Relaxed structures from a DFT study of randomly placed Al atoms on Ta sites in TaN (Fm-3m); 5.8 per 100 lattice sites, or 12% of the Ta sites

They can include metastable forms, forms that only their symmetry keeps from distorting, and reference structures, such as a clean host or a free molecule. Many lattices were held, and may come from another functional. Learned potentials proposed many of the starting structures, and made any amorphous part.

A periodic cell (12 Al, 104 N and 92 Ta atoms), relaxed in PBEsol with the lattice free:
208
Lattice="10.8659 6.4839 -0.0221 -6.5446 8.7093 -6.4508 -4.4253 6.5794 10.8773" pbc="T T T"
Ta -6.546 8.734 -6.411
N -2.228 8.599 -4.375
N -4.36 10.934 -4.444
Ta 2.069 15.308 -4.424
Ta -4.455 8.714 -4.343
Ta -0.03 8.805 -4.345
N -0.026 11.066 -4.33
Ta 4.177 12.828 -4.336
N -2.059 13.009 -4.31
Al -0.054 13.038 -4.349
N 1.94 13.093 -4.286
N 4.224 15.022 -4.279
Ta -2.222 10.793 -4.188
Ta 2.196 10.867 -4.239
N -4.494 6.532 -4.138
N 4.432 8.621 -2.353
N -0.082 12.99 -2.303
Ta -2.276 4.233 -2.244
N -2.226 6.493 -2.151
N -4.224 8.635 -2.189
N 0.114 8.58 -2.236
Ta -2.061 8.785 -2.17
Ta 2.273 8.812 -2.152
Ta -4.428 10.767 -2.206
Ta -0.135 10.789 -2.161
Ta 4.198 10.796 -2.245
N 6.373 10.879 -2.153
N -4.406 12.93 -2.176
N 4.269 13.015 -2.164
Ta 4.431 15.235 -2.153
N 2.246 15.295 -2.233
N 2.105 6.648 -2.145
Ta 6.613 8.728 -2.149
Ta -2.229 13.139 -2.089
Ta 2.06 13.167 -2.069
Ta 0.025 15.18 -2.065
Ta 2.057 17.399 -2.056
Ta -0.043 6.415 -2.035
N 2.019 10.996 -2.041
Ta -4.405 6.558 -1.912
N -2.289 10.948 -1.905
N -6.593 10.959 -1.939
N 8.703 6.411 -0.232
N -2.088 4.306 -0.061
Ta -0.07 8.763 -0.108
Ta 4.221 8.764 -0.098
Al 2.154 2.147 0.008
N 0.074 2.19 -0.015
N 2.145 4.09 -0.034
N 6.497 4.343 -0.041
Ta 0.059 4.447 -0.037
Ta 4.264 4.422 -0.042
Ta 2.152 6.392 0.041
Ta 6.57 6.598 0.039
N 2.071 8.545 0.003
Ta -4.443 8.636 -0.029
Ta 8.667 8.573 0.021
N 6.435 8.763 0.003
N 4.379 10.933 -0.035
Ta 6.606 10.926 0.03
Ta -0.082 13.13 -0.047
Ta 4.283 13.098 0.037
Ta -4.349 13.174 -0.008
Ta -2.31 15.123 -0.015
Ta 2.092 15.196 0.004
N 4.28 15.398 0.021
Ta 0.108 17.482 0.004
Ta -2.241 6.542 0.052
N 4.373 6.616 0.066
N -2.275 8.864 0.062
Ta 2.146 10.757 0.129
N -4.418 10.891 0.073
Al -2.329 10.879 0.088
N -0.177 10.919 0.087
Al -6.469 10.952 0.063
N -2.229 12.846 0.087
N 2.084 12.95 0.059
N -6.557 13.069 0.075
N -4.583 15.314 0.13
N -0.132 15.321 0.143
N 2.392 17.361 0.071
N -0.039 6.609 0.152
N -4.418 6.551 0.348
N 0.032 4.28 2.131
Ta 2.242 4.449 2.091
Ta -2.195 4.478 2.11
N 0.062 8.682 2.092
N 4.419 8.687 2.134
Ta 2.237 8.81 2.143
N -6.389 10.87 2.053
N -2.403 10.886 2.091
N 0.049 13.006 2.139
N -6.64 15.211 2.051
N -2.361 15.293 2.123
N 6.437 6.352 2.192
Ta 4.225 6.465 2.2
N -2.464 6.607 2.211
N 2.023 6.638 2.224
Ta 6.614 8.632 2.151
N -4.409 8.73 2.24
Ta -2.114 8.703 2.246
N 8.787 8.796 2.221
Al -4.397 10.818 2.153
Ta 4.206 10.882 2.151
N 6.457 10.941 2.231
N -4.415 12.998 2.212
Ta 2.257 13.144 2.183
Ta 4.188 15.188 2.187
N 1.986 15.319 2.207
N 0.038 17.31 2.154
Ta -2.204 17.494 2.239
Ta 2.226 17.503 2.218
Ta -0.223 19.471 2.23
Ta 0.053 2.059 2.258
Ta -0.158 6.525 2.331
Al -4.424 6.643 2.323
Ta -0.168 10.852 2.327
N 2.009 10.989 2.295
Ta -6.638 13.017 2.286
N 4.491 13.039 2.256
Ta -2.193 13.092 2.253
N -8.876 13.175 2.308
Ta -0.196 15.162 2.316
Ta -4.489 15.317 2.32
N -4.401 10.783 4.173
N -2.141 4.378 4.325
Ta -0.008 4.462 4.305
Ta -2.162 6.572 4.347
N -4.406 6.667 4.321
N 4.392 6.664 4.3
N 2.024 8.629 4.325
N 6.386 8.669 4.291
Al -4.416 8.774 4.297
Ta -0.17 8.753 4.295
Ta -6.606 11.004 4.288
N 4.428 10.996 4.317
Ta -0.187 13.026 4.333
N 1.998 12.978 4.3
Ta -2.148 15.304 4.288
N 4.466 15.302 4.347
Ta -6.519 15.406 4.3
Ta -0.175 17.374 4.325
Ta 2.177 6.452 4.404
N -2.427 8.753 4.415
Ta 4.212 8.844 4.376
Ta 2.21 10.829 4.437
Ta 6.571 10.835 4.431
Ta -2.195 10.936 4.371
Ta 4.206 13.129 4.426
N -6.612 13.243 4.439
N -2.368 13.15 4.423
Ta 2.212 15.148 4.398
N -4.32 15.151 4.437
N -8.761 15.419 4.38
Ta -4.584 17.348 4.399
N 2.021 17.373 4.388
Ta -2.183 19.555 4.431
N -0.007 19.583 4.377
Ta -4.514 12.963 4.457
Ta -8.73 13.107 4.513
N -2.419 17.426 4.454
N -6.804 17.548 4.499
N 0.015 6.606 4.587
N 0.03 10.887 4.606
N 0.016 15.186 4.558
N -4.459 8.817 6.325
Ta 2.195 13.064 6.447
Ta -2.253 4.327 6.546
N -2.002 6.504 6.499
Al -0.029 6.607 6.539
N 4.443 8.599 6.514
N -0.038 8.715 6.538
Ta 2.213 8.764 6.506
N -1.958 10.827 6.542
Ta 4.2 10.807 6.506
N -6.448 10.854 6.456
Ta -4.259 10.99 6.452
N -2.128 15.201 6.519
Al -0.065 15.165 6.531
Ta 4.239 15.199 6.548
N -0.01 17.173 6.48
Ta 2.174 17.44 6.546
Ta -4.268 6.668 6.59
Ta -2.29 8.683 6.614
Al 0.004 10.866 6.6
N 6.392 10.971 6.554
Ta -6.715 12.985 6.576
Ta -2.317 12.976 6.577
N -0.065 13.059 6.561
N -4.515 13.199 6.645
N 1.964 15.228 6.558
N 1.975 10.912 6.686
N 4.374 13.002 6.676
Ta -2.273 6.619 8.634
Ta -4.382 8.678 8.585
N -4.481 10.831 8.644
N 0.039 10.887 8.614
N 2.121 8.892 8.701
Ta -2.257 10.975 8.689
Al 2.086 10.956 8.74
N 4.089 10.997 8.7
N 2.153 13 8.691
Al 4.236 12.986 8.668
N 6.311 12.971 8.726
N 4.329 14.998 8.723
Ta -0.079 8.672 8.757
Ta -0.175 13.06 8.792
N -2.237 8.795 8.889

A periodic cell (12 Al, 104 N and 92 Ta atoms), relaxed in PBEsol with the lattice free:
208
Lattice="-10.8238 -0.0105 -6.5739 -4.2927 8.6727 8.718 4.332 8.7303 -8.7556" pbc="T T T"
N -6.526 8.745 -13.332
Ta -4.391 8.691 -13.016
Ta -6.434 8.697 -11.065
N 0.009 8.885 -11.068
Ta -4.281 6.651 -11.043
Ta -2.15 8.575 -11.03
Ta -4.274 11.015 -10.904
N -8.629 12.986 -10.852
N -8.523 4.445 -10.796
N -6.502 6.506 -10.839
N -8.633 8.679 -10.801
N -4.296 8.82 -10.75
N -6.443 10.93 -10.828
N -8.659 6.469 -8.858
Ta -0.025 8.637 -8.914
N -8.731 10.795 -8.921
N -6.536 4.381 -8.796
N -4.345 6.766 -8.836
N -6.348 8.721 -8.828
N -2.29 8.765 -8.819
Ta -2.18 10.979 -8.809
N 2.174 8.748 -8.718
Al -4.316 8.78 -8.735
Ta -6.59 10.866 -8.669
N -6.451 13.065 -8.671
Ta -8.726 4.29 -8.627
Ta -6.469 6.563 -8.627
Ta -2.209 6.568 -8.621
Ta -8.603 8.654 -8.612
N -4.366 10.759 -8.623
Ta -8.666 12.942 -8.646
N 0.066 8.768 -6.761
Ta -8.713 2.254 -6.662
Ta -10.733 4.25 -6.719
Ta -4.29 6.509 -6.651
N 2.178 6.532 -6.692
Ta -8.676 6.614 -6.653
Ta -8.617 10.919 -6.684
N -2.345 10.893 -6.652
N 2.099 10.961 -6.744
Ta -10.65 12.985 -6.673
Ta -8.614 15.219 -6.711
Ta -6.35 4.233 -6.575
Ta -6.548 8.636 -6.617
Ta -2.084 8.593 -6.625
N -4.32 8.753 -6.609
Al -4.356 10.797 -6.566
Ta -2.216 13.182 -6.576
N -6.595 2.022 -6.496
N -10.837 2.063 -6.507
N -4.052 4.324 -6.524
Al -2.077 4.268 -6.514
N -10.83 6.433 -6.48
N -6.487 6.43 -6.468
Ta 0.018 6.59 -6.498
Ta 2.172 8.737 -6.464
N -10.807 10.796 -6.456
N -6.374 10.933 -6.493
Ta -0.099 10.923 -6.487
N -4.435 12.892 -6.547
Al -6.413 13.018 -6.543
N -8.401 13.063 -6.469
N -6.441 15.009 -6.516
N -10.81 15.144 -6.498
N -8.535 4.424 -6.445
N -2.137 6.334 -6.4
N -8.708 8.775 -6.391
N -10.884 4.257 -4.531
N -2.143 4.309 -4.452
Ta 0.146 4.372 -4.455
Ta 2.102 6.563 -4.476
Al -4.252 8.683 -4.454
Ta -0.009 8.715 -4.534
N -4.273 10.696 -4.524
N -8.685 10.823 -4.489
Ta -2.072 10.85 -4.528
Ta 2.222 10.815 -4.531
Ta 0.042 12.976 -4.529
N -10.792 13.149 -4.495
N -6.463 13.082 -4.517
N -8.624 15.171 -4.526
N -4.146 2.142 -4.403
N -8.64 2.161 -4.388
Ta -6.414 2.237 -4.358
Ta -4.398 4.32 -4.435
N -6.585 4.414 -4.392
N -8.707 6.512 -4.45
Al -2.2 6.462 -4.421
N -4.245 6.61 -4.407
N -2.239 8.578 -4.39
N -6.266 8.728 -4.422
Ta -4.292 12.91 -4.359
N -4.27 15.11 -4.354
Ta -10.875 2.13 -4.263
Ta -8.743 4.34 -4.261
Ta -10.877 6.42 -4.289
N -0.162 6.541 -4.319
Ta -6.537 6.601 -4.326
N -10.864 8.699 -4.313
Ta -8.519 8.677 -4.258
Ta -6.464 10.898 -4.254
Ta -10.885 10.976 -4.309
Ta -8.626 12.974 -4.291
N -2.128 13.025 -4.322
Ta -10.804 15.289 -4.309
Ta -6.437 15.264 -4.332
N 0.086 10.848 -4.249
N -2.138 2.124 -2.507
N -2.156 6.453 -2.448
N -4.333 8.765 -2.434
N -2.103 15.123 -2.368
Ta -10.807 4.401 -2.299
N -0.074 4.448 -2.32
N -4.4 4.493 -2.323
N -12.888 8.72 -2.345
Al -10.876 8.719 -2.262
N 0.039 8.767 -2.305
N -2.133 10.77 -2.338
Ta -8.588 10.931 -2.268
Ta -6.506 12.924 -2.288
Ta -10.696 12.964 -2.298
N -0.032 13.109 -2.313
N -6.435 2.011 -2.212
Ta -4.278 2.301 -2.168
Ta -0.023 2.285 -2.163
Ta -6.546 4.224 -2.208
Ta -2.222 4.286 -2.171
N -6.407 6.403 -2.237
Ta -8.57 6.666 -2.246
Ta -6.516 8.659 -2.182
Ta -4.291 10.933 -2.242
N -4.374 13.172 -2.229
Ta -4.254 15.351 -2.161
N -8.68 4.503 -2.097
Ta -4.272 6.635 -2.124
Ta -0.02 6.602 -2.117
N -10.792 6.686 -2.141
Ta -2.158 8.615 -2.103
N -8.862 8.798 -2.137
N -10.79 10.737 -2.142
Ta -0.021 10.94 -2.051
Ta -2.222 12.947 -2.112
N -8.599 13.14 -2.068
N -6.419 15.073 -2.094
Ta 0.04 15.308 -2.131
N -6.439 10.803 -1.937
Ta -2.142 2.205 -0.204
Ta -4.265 4.26 -0.18
N -12.945 6.371 -0.154
N -10.857 8.733 -0.239
Ta -2.164 15.248 -0.182
Ta -2.166 6.598 -0.146
Ta -6.466 6.658 -0.112
Ta 0.001 8.639 -0.077
Ta -4.274 8.661 -0.146
N -12.938 10.753 -0.121
Ta -2.169 10.925 -0.097
Ta -4.22 13.017 -0.101
Ta -8.566 4.226 0.027
N -2.093 4.397 0.049
N -6.407 4.474 -0.017
N -8.641 6.444 -0.039
Ta -12.999 8.573 -0.026
Ta -8.684 8.643 0.022
N -8.488 10.916 -0.029
N -4.329 15.156 0.042
N -4.32 2.094 0.059
N -4.319 6.461 0.075
Ta -10.805 6.589 0.064
N -6.462 8.875 0.101
Ta -10.743 10.883 0.052
Al -6.451 10.887 0.078
N -4.413 10.86 0.066
N -6.435 12.939 0.063
N -2.021 13.091 0.089
Ta -8.633 13.165 0.096
N -2.134 8.761 0.186
N -4.356 4.35 2.002
N -2.171 6.745 2.045
N -6.433 6.785 2.044
Ta -10.71 8.537 2.026
Al -6.404 8.812 2.127
N -4.328 8.777 2.121
Al -4.352 10.812 2.134
N -2.327 10.751 2.104
Ta -8.737 10.893 2.139
N -4.389 12.916 2.105
Ta -2.193 4.461 2.25
Ta -8.597 6.523 2.185
N -12.899 8.7 2.21
N -8.414 8.738 2.159
Al -2.139 8.748 2.178
N -6.411 10.867 2.162
Ta -4.318 6.515 2.264
Ta -2.145 12.98 2.267
Ta -6.436 6.5 4.199
Ta -2.178 6.486 4.241
N -10.858 8.729 4.226
N -6.454 8.76 4.195
N -4.384 10.835 4.215
Al -6.412 10.853 4.22
Ta -4.275 8.538 4.305
Ta -8.679 8.581 4.281
Ta -2.15 10.996 4.262
N -4.319 6.371 4.478
N -4.32 8.801 6.406
Ta -6.465 8.611 6.499
Ta -4.237 8.563 8.533

A periodic cell (12 Al, 104 N and 92 Ta atoms), relaxed in PBEsol with the lattice free:
208
Lattice="0.0208 -8.6622 8.6571 -4.3615 8.65 8.6345 -13.2006 -2.1743 -2.2044" pbc="T T T"
N -8.907 -2.186 -0.299
N -13.266 -2.005 -0.113
Ta -13.092 -4.244 0.011
Ta -11.08 -2.247 -0.036
Ta -8.747 -0.06 0.047
Ta -4.298 -0.025 0.103
N -13.258 -0.01 1.895
Ta -8.709 -2.144 1.984
Ta -11.093 -4.383 2.122
Ta -13.07 -2.162 2.063
Ta -4.298 -2.072 2.058
Ta -6.696 0.022 2.061
Ta -2.286 0.015 2.083
N -10.85 2.118 2.105
N -13.322 -4.336 2.155
N -10.875 -2.211 2.167
N -6.508 -2.157 2.215
N -2.094 -2.158 2.219
Ta -11.093 -0.042 2.158
Ta -13.107 2.137 2.195
N -6.421 2.146 2.232
N -1.968 2.164 2.18
N -8.874 -4.307 2.263
N -8.868 0 2.298
N -4.507 0.08 2.259
Ta -11.038 -6.487 4.242
N -8.871 -6.28 4.213
Al -8.808 -4.264 4.248
N -4.45 -2.28 4.22
N -8.793 -2.169 4.247
N -13.319 -2.143 4.231
Ta -13.067 0.01 4.183
Ta -13.073 4.218 4.21
N -6.706 -4.365 4.276
Ta -13.065 -4.292 4.299
N -10.809 -4.304 4.271
N -2.075 -4.317 4.311
Al -8.813 -0.053 4.26
N -10.81 0.002 4.291
N -6.737 0.002 4.279
N -2.14 0.012 4.266
N -8.85 2.031 4.268
Ta -15.489 2.141 4.301
N -4.474 2.066 4.253
Ta -11.06 2.18 4.258
Ta -4.258 4.238 4.329
Ta -8.691 4.309 4.29
N -13.245 -6.535 4.426
Ta -4.345 -4.435 4.38
Ta -11.087 -2.163 4.354
Ta -2.311 -2.164 4.435
Ta -4.391 -0.097 4.389
N -15.285 -0.048 4.448
Ta -6.677 2.214 4.41
Ta -2.242 2.205 4.371
Ta -6.578 -2.154 4.46
N -13.273 2.122 4.459
N -8.868 -4.333 6.227
N -8.87 -0.067 6.211
Ta -6.66 -8.613 6.433
Ta -8.717 -6.491 6.402
N -13.264 -4.513 6.436
Ta -11.059 -4.339 6.44
N -15.298 -2.195 6.443
Ta -13.032 -2.245 6.402
Ta -4.219 -2.067 6.421
Al -15.259 -0.088 6.437
Ta -11.036 -0.063 6.438
N -13.248 0.031 6.419
Ta -2.317 -0.044 6.448
N -15.222 2.035 6.442
Al -13.235 2.136 6.445
N -11.16 2.139 6.429
Ta -4.257 2.254 6.422
Ta -15.477 4.33 6.436
N -13.233 4.299 6.425
N -8.911 -8.741 6.487
N -13.12 -8.6 6.505
Al -10.972 -8.639 6.521
N -2.122 -6.662 6.466
Al -13.193 -6.576 6.454
N -11.063 -6.62 6.451
N -6.493 -6.454 6.535
Ta -4.281 -6.389 6.461
Ta -2.273 -4.402 6.479
Ta -6.696 -4.311 6.5
N -4.482 -4.218 6.54
Ta -8.628 -2.189 6.5
Ta -6.704 -0.017 6.491
Ta -8.757 2.076 6.499
Ta -11.017 4.327 6.466
N -8.867 4.262 6.502
Ta -6.711 4.366 6.493
N -4.515 4.405 6.49
N -10.802 -2.207 6.56
N -6.377 -2.162 6.585
N -4.501 0.106 6.556
N -2.05 -2.212 6.67
N -6.52 2.173 6.657
N -15.244 -4.37 8.408
N -13.21 2.17 8.419
N -11.062 -8.658 8.532
N -2.125 -8.703 8.489
Al -13.145 -8.639 8.528
N -13.196 -6.607 8.534
Ta -8.665 -4.383 8.485
N -13.278 -2.171 8.548
N -15.248 -0.05 8.47
Ta -8.649 0.002 8.46
N -6.497 -8.737 8.562
N -8.905 -6.56 8.571
N -4.517 -6.566 8.593
Ta -13.032 -4.35 8.566
N -10.812 -4.221 8.613
N -4.15 -2.237 8.614
Al -2.068 -2.218 8.64
Ta -13.021 0.015 8.638
N -10.81 -0.006 8.609
Ta -15.477 2.116 8.569
Ta -10.992 2.113 8.619
N -4.212 2.134 8.636
Al -6.471 2.152 8.645
N -6.409 4.109 8.639
N -15.208 4.247 8.596
N -10.784 4.26 8.581
Ta -11.106 6.404 8.619
Ta -6.688 6.369 8.618
N -8.929 6.498 8.553
Ta -6.706 -6.555 8.709
Ta -2.286 -6.486 8.665
Ta -11.046 -6.366 8.653
Ta -4.257 -4.411 8.672
N -6.461 -4.318 8.695
N -2.014 -4.262 8.657
Ta -15.489 -2.22 8.654
N -8.783 -2.186 8.686
Ta -6.537 -2.073 8.696
Ta -4.338 -0.085 8.711
N -6.492 0.192 8.69
N -8.62 2.176 8.687
Ta -13.035 4.344 8.65
Ta -4.228 4.327 8.658
Ta -8.591 4.353 8.698
N -4.524 6.482 8.69
Ta -11.05 -2.115 8.765
Ta -15.485 -4.233 10.643
N -6.426 2.134 10.632
Ta -8.636 -6.513 10.733
N -13.325 -4.363 10.72
N -8.892 -4.34 10.713
Ta -13.038 -2.22 10.697
N -8.865 0.021 10.681
N -15.169 2.136 10.7
Ta -13.005 2.167 10.685
Ta -11.059 4.321 10.692
N -15.25 -6.406 10.785
Ta -4.209 -6.438 10.751
Ta -11.083 -4.356 10.773
Ta -2.241 -4.367 10.832
N -4.48 -4.281 10.831
N -6.454 -2.231 10.815
N -15.218 -2.106 10.812
Ta -4.234 -2.125 10.812
Ta -15.485 0.01 10.78
N -13.289 -0.041 10.792
Ta -11.035 -0.012 10.788
Ta -17.41 2.142 10.798
N -10.799 2.17 10.832
Ta -4.24 2.229 10.831
Ta -6.676 4.311 10.782
N -4.477 4.409 10.838
Ta -6.699 -4.399 10.863
Ta -8.695 -2.173 10.879
Ta -6.69 -0.038 10.876
N -4.501 0.057 10.862
Ta -8.624 2.207 10.858
N -8.878 4.39 10.854
N -10.89 -2.188 10.998
N -15.251 -4.341 12.859
Ta -15.498 -2.186 12.947
Ta -6.718 -2.155 12.937
N -10.92 -0.211 12.938
Ta -17.458 -0.075 12.91
Ta -8.703 -0.084 12.925
Ta -13.082 0.13 12.935
Ta -6.696 2.157 12.894
N -6.419 -4.29 13.001
N -10.884 -4.214 12.951
N -13.117 -2.177 13.004
Al -11.05 -2.193 12.989
N -9.028 -2.217 12.989
N -4.501 -2.214 13.01
Ta -4.267 -0.013 12.993
Ta -11.098 2.032 12.995
N -8.927 2.049 12.994
N -4.53 2.158 12.977
N -15.282 -0.011 13.073
N -6.495 0.001 13.124
Ta -17.462 -2.21 15.003
N -11.131 -2.172 15.01
Al -13.215 -2.15 15.007
Ta -8.784 -2.196 15.084
N -15.227 -2.069 15.086
N -6.547 -2.043 15.116
N -8.638 0.012 15.144
Al -6.582 -0.02 15.124
N -4.572 -0.023 15.093
Ta -4.249 -2.121 15.173
